Relaxed structures from a DFT study of Mo on Ga's site in GaN (P63mc)

They can include metastable forms, forms that only their symmetry keeps from distorting, and reference structures, such as a clean host or a free molecule. Many lattices were held, and may come from another functional. Learned potentials proposed many of the starting structures, and made any amorphous part.

A supercell with the defect (77 Ga, 1 Mo and 78 N atoms, charge +3), relaxed in r2SCAN:
156
Lattice="11.1438 -2.7574 5.1846 -1.592 -8.2721 10.3692 6.3679 -5.5148 -10.3692" pbc="T T T"
N 7.959 -6.437 -8.418
Ga 6.368 -7.368 -7.759
N 6.37 -7.351 -5.82
N 9.551 -7.352 -5.826
N 12.739 -7.358 -5.829
N 4.783 -4.592 -5.835
Ga 6.377 -9.192 -5.195
Ga 4.777 -6.44 -5.178
Ga 7.962 -6.439 -5.178
Ga 11.132 -6.433 -5.18
N 6.373 -9.189 -3.224
N 9.553 -9.189 -3.233
N 12.737 -9.19 -3.231
N 15.921 -9.196 -3.233
N 4.776 -6.432 -3.233
N 7.96 -6.431 -3.233
N 11.143 -6.432 -3.234
N 3.186 -3.679 -3.233
N 6.368 -3.677 -3.239
Ga 4.776 -10.092 -2.697
Ga 7.973 -10.103 -2.603
Ga 11.142 -10.11 -2.593
Ga 14.308 -10.125 -2.584
Ga 9.549 -7.351 -2.594
Ga 12.712 -7.361 -2.583
Ga 15.838 -7.4 -2.562
Ga 6.369 -7.34 -2.602
Ga 4.778 -4.593 -2.594
Ga 7.957 -4.593 -2.592
N 6.317 -12.838 -0.616
N 4.775 -10.169 -0.618
N 7.963 -10.109 -0.644
N 11.145 -10.111 -0.641
N 14.33 -10.107 -0.637
N 3.191 -7.352 -0.644
N 6.362 -7.354 -0.645
N 9.55 -7.351 -0.642
N 12.738 -7.352 -0.639
N 4.779 -4.596 -0.643
N 7.956 -4.596 -0.64
N 11.144 -4.598 -0.637
N 3.187 -1.833 -0.644
Mo 4.776 -11.949 -0.028
Ga 8.045 -11.907 0.024
Ga 11.154 -11.944 -0.002
Ga 14.322 -11.945 -0.013
Ga 9.575 -9.177 0.003
Ga 12.736 -9.189 0.002
Ga 6.446 -9.139 0.024
Ga 4.777 -6.425 0.005
Ga 7.967 -6.425 -0.001
Ga 11.144 -6.436 -0.001
Ga 14.322 -6.433 0.006
Ga 3.192 -3.689 -0.001
Ga 6.367 -3.677 0
Ga 9.55 -3.687 -0.015
Ga 1.6 -1.014 0.025
N 4.775 -11.949 1.842
N 3.183 -3.679 1.949
N 9.55 -14.705 1.954
N 7.962 -11.945 1.951
N 11.142 -11.946 1.95
N 14.323 -11.945 1.96
N 3.179 -9.191 1.951
N 6.373 -9.192 1.951
N 9.55 -9.192 1.951
N 12.734 -9.192 1.953
N 1.59 -6.434 1.952
N 4.776 -6.436 1.953
N 7.962 -6.435 1.95
N 11.144 -6.437 1.952
N 6.367 -3.678 1.952
N 9.552 -3.683 1.96
Ga 6.449 -12.913 2.622
Ga 9.571 -12.874 2.599
Ga 12.726 -12.86 2.582
Ga 7.975 -10.102 2.612
Ga 11.144 -10.106 2.593
Ga 14.325 -10.096 2.584
Ga 4.775 -10.017 2.622
Ga 9.554 -7.353 2.593
Ga 12.737 -7.354 2.589
Ga 3.18 -7.329 2.601
Ga 6.373 -7.331 2.601
Ga 1.592 -4.596 2.593
Ga 4.774 -4.595 2.592
Ga 7.949 -4.6 2.584
Ga 11.143 -4.609 2.582
Ga 3.199 -1.855 2.599
Ga 6.36 -1.847 2.584
N 6.363 -12.864 4.534
N 9.548 -12.868 4.545
N 12.732 -12.864 4.541
N 4.778 -10.117 4.534
N 11.145 -10.106 4.546
N 3.188 -7.355 4.547
N 6.367 -7.354 4.545
N 9.55 -7.352 4.546
N 12.741 -7.351 4.542
N 1.596 -4.595 4.547
N 4.778 -4.595 4.544
N 7.957 -4.591 4.541
N 11.144 -4.598 4.542
N 14.377 -15.595 4.568
N 1.595 -10.112 4.55
N 7.96 -10.11 4.55
Ga 12.649 -14.664 5.21
Ga 4.777 -11.949 5.191
Ga 7.962 -11.943 5.195
Ga 11.121 -11.931 5.191
Ga 14.25 -11.894 5.209
Ga 3.18 -9.188 5.191
Ga 6.376 -9.188 5.195
Ga 9.552 -9.189 5.194
Ga 12.729 -9.182 5.185
Ga 11.145 -6.46 5.188
Ga 1.6 -6.43 5.173
Ga 4.778 -6.432 5.187
Ga 7.956 -6.446 5.188
Ga 9.543 -3.771 5.21
Ga 3.188 -3.678 5.184
Ga 6.359 -3.682 5.192
N 12.732 -14.703 7.136
N 11.144 -11.95 7.14
N 7.957 -11.95 7.139
N 3.187 -9.193 7.137
N 6.366 -9.193 7.139
N 9.551 -9.192 7.146
N 1.597 -6.431 7.145
N 4.777 -6.433 7.138
N 7.96 -6.435 7.138
N 11.144 -6.432 7.138
Ga 0.016 -7.363 7.671
Ga 9.546 -12.868 7.777
Ga 12.721 -12.861 7.796
Ga 1.604 -10.118 7.769
Ga 4.778 -10.113 7.777
Ga 7.957 -10.111 7.776
Ga 11.143 -10.109 7.777
Ga 3.197 -7.358 7.768
Ga 6.366 -7.355 7.774
Ga 9.55 -7.353 7.777
N 4.772 -10.11 9.731
N 7.955 -10.113 9.739
N 11.148 -10.113 9.74
N 3.18 -7.358 9.725
N 6.366 -7.353 9.731
N 9.553 -7.348 9.739
Ga 9.551 -9.192 10.332
Ga 11.141 -11.958 10.359
Ga 3.19 -9.195 10.375
Ga 6.359 -9.189 10.356
N 11.144 -11.956 12.33
N 6.362 -9.187 12.329
N 9.552 -9.191 12.33
Ga 7.943 -10.12 12.854
